Relaxed structures: P-6m2 NbN(10-10) on Pm-3m KTaO3(100)

4 cells of NbN(10-10) on 2 of KTaO3(100), with [0001] along [011]; the film is strained by −2.0% and −4.5% in the plane and +1.8% along its normal. The learned potential PET-MAD placed the film on the substrate, for up to three pairs of terminations. DFT then relaxed up to 6 Å on each side of the interface, with the rest of the substrate held and the rest of the film rigid, and the same atoms of each slab alone.

The interface (10 K, 20 N, 20 Nb, 30 O and 10 Ta atoms), relaxed in r2SCAN+rVV10:
90
Lattice="3.982 3.982 0 -3.982 3.982 0 0 0 48" pbc="T T F"
K 3.977 3.984 7.182
O -1.988 5.972 7.325
Ta -1.99 5.973 9.105
O -0.054 1.966 9.243
O -2.013 3.926 9.246
O 2.012 4.031 9.249
O 0.053 5.991 9.249
Ta -1.99 1.99 9.52
K -3.981 3.98 11.342
K 0 3.981 11.319
O -1.991 5.971 11.413
O 1.992 5.971 11.365
Ta -1.991 1.991 13.374
O 0 1.991 13.374
Ta 1.991 1.991 13.374
O -1.991 3.982 13.374
O 1.991 3.982 13.374
O 0 5.973 13.374
K 0 0 15.365
O -1.991 1.991 15.365
O 1.991 1.991 15.365
K 0 3.982 15.365
Ta -1.991 1.991 17.356
O 0 1.991 17.356
Ta 1.991 1.991 17.356
O -1.991 3.982 17.356
O 1.991 3.982 17.356
O 0 5.973 17.356
K 0 0 19.347
O -1.991 1.991 19.347
O 1.991 1.991 19.347
K 0 3.982 19.347
Ta -1.991 1.991 21.338
O 0 1.991 21.338
Ta 1.991 1.991 21.338
O -1.991 3.982 21.338
O 1.991 3.982 21.338
O 0 5.973 21.338
K 0 3.982 23.334
K 0 0 23.361
O -1.991 1.991 23.419
O 1.991 1.991 23.364
Ta 1.99 1.991 25.202
O 0.032 2.009 25.434
O -1.973 4.014 25.434
O 1.974 3.951 25.434
O -0.031 5.956 25.434
Ta 1.99 5.973 25.399
O -1.991 1.991 27.392
K -0.001 3.982 27.354
Nb -1.991 1.99 29.285
N 0.002 2.01 29.771
N -1.971 3.983 29.771
N 1.971 3.979 29.771
N -0.002 5.952 29.771
Nb -3.982 3.981 30.52
Nb -1.991 5.972 30.477
Nb 0 3.981 30.658
N -3.009 4.954 32.245
N -0.973 6.99 32.245
N -0.942 3.039 32.363
N 0.942 4.923 32.363
Nb -1.003 1.003 33.137
Nb -2.979 2.978 33.137
Nb 0.996 2.985 33.188
Nb -0.996 4.977 33.188
N -0.001 1.991 34.886
N -1.992 3.982 34.886
N 1.99 3.982 34.886
N -0.001 5.973 34.886
Nb -1.989 1.989 35.77
Nb -3.98 3.981 35.77
Nb 0.002 3.98 35.77
Nb -1.989 5.971 35.77
N -0.993 2.984 37.491
N -2.984 4.975 37.491
N 0.998 4.975 37.491
N -0.993 6.966 37.491
Nb -0.993 0.993 38.377
Nb -2.984 2.984 38.377
Nb 0.998 2.984 38.377
Nb -0.993 4.975 38.377
N 0.003 1.99 40.064
N -1.988 3.981 40.064
N 1.994 3.981 40.064
N 0.003 5.972 40.064
Nb -1.989 1.992 40.98
Nb -3.98 3.983 40.98
Nb 0.002 3.983 40.98
Nb -1.989 5.974 40.98

The slab of Pm-3m KTaO3(100) alone (10 K, 30 O and 10 Ta atoms), relaxed in r2SCAN+rVV10:
50
Lattice="3.982 3.982 0 -3.982 3.982 0 0 0 33.6" pbc="T T F"
K 3.977 3.984 6.626
O -1.988 5.972 6.769
Ta -1.99 5.973 8.55
O -0.054 1.966 8.687
O -2.013 3.926 8.69
O 2.012 4.031 8.693
O 0.053 5.991 8.693
Ta -1.99 1.99 8.964
K -3.981 3.98 10.787
K 0 3.981 10.763
O 1.992 5.971 10.81
O -1.991 5.971 10.857
Ta -1.991 1.991 12.818
O 0 1.991 12.818
Ta 1.991 1.991 12.818
O -1.991 3.982 12.818
O 1.991 3.982 12.818
O 0 5.973 12.818
K 0 0 14.809
O -1.991 1.991 14.809
O 1.991 1.991 14.809
K 0 3.982 14.809
Ta -1.991 1.991 16.8
O 0 1.991 16.8
Ta 1.991 1.991 16.8
O -1.991 3.982 16.8
O 1.991 3.982 16.8
O 0 5.973 16.8
K 0 0 18.791
O -1.991 1.991 18.791
O 1.991 1.991 18.791
K 0 3.982 18.791
Ta -1.991 1.991 20.782
O 0 1.991 20.782
Ta 1.991 1.991 20.782
O -1.991 3.982 20.782
O 1.991 3.982 20.782
O 0 5.973 20.782
K 0 0.001 22.83
O -1.99 1.991 22.756
O 1.992 1.991 22.79
K 0.001 3.981 22.805
Ta 1.992 1.991 24.629
O 0.054 2.015 24.911
O 1.97 3.93 24.911
O -1.966 4.035 24.912
O -0.051 5.95 24.912
Ta -1.991 1.991 25.039
O -1.989 1.991 26.821
K 0.002 3.981 26.929

The strained slab of P-6m2 NbN(10-10) alone (20 N and 20 Nb atoms), relaxed in r2SCAN+rVV10:
40
Lattice="3.982 3.982 0 -3.982 3.982 0 0 0 25.6" pbc="T T F"
N -0.003 1.99 7.236
N -1.994 3.982 7.236
N 1.988 3.982 7.236
N -0.003 5.973 7.236
Nb 1.988 1.991 7.879
Nb -0.003 3.982 7.879
Nb 3.979 3.982 7.879
Nb 1.988 5.973 7.879
N 0.993 0.995 9.644
N -0.998 2.986 9.644
N 2.984 2.986 9.644
N 0.993 4.977 9.644
Nb 0.993 2.986 10.524
Nb -0.998 4.977 10.524
Nb 2.984 4.977 10.524
Nb 0.993 6.968 10.524
N -0.004 1.992 12.252
N -1.995 3.983 12.252
N 1.987 3.983 12.252
N -0.004 5.974 12.252
Nb 1.99 1.991 13.136
Nb -0.001 3.982 13.136
Nb 3.981 3.982 13.136
Nb 1.99 5.973 13.136
N 0.995 0.995 14.856
N -0.996 2.986 14.856
N 2.986 2.986 14.856
N 0.995 4.977 14.856
Nb 0.995 2.986 15.742
Nb -0.996 4.977 15.742
Nb 2.986 4.977 15.742
Nb 0.995 6.968 15.742
N 0 1.991 17.43
N -1.991 3.982 17.43
N 1.991 3.982 17.43
N 0 5.973 17.43
Nb -0.001 0.003 18.345
Nb -1.992 1.994 18.345
Nb 1.99 1.994 18.345
Nb -0.001 3.985 18.345
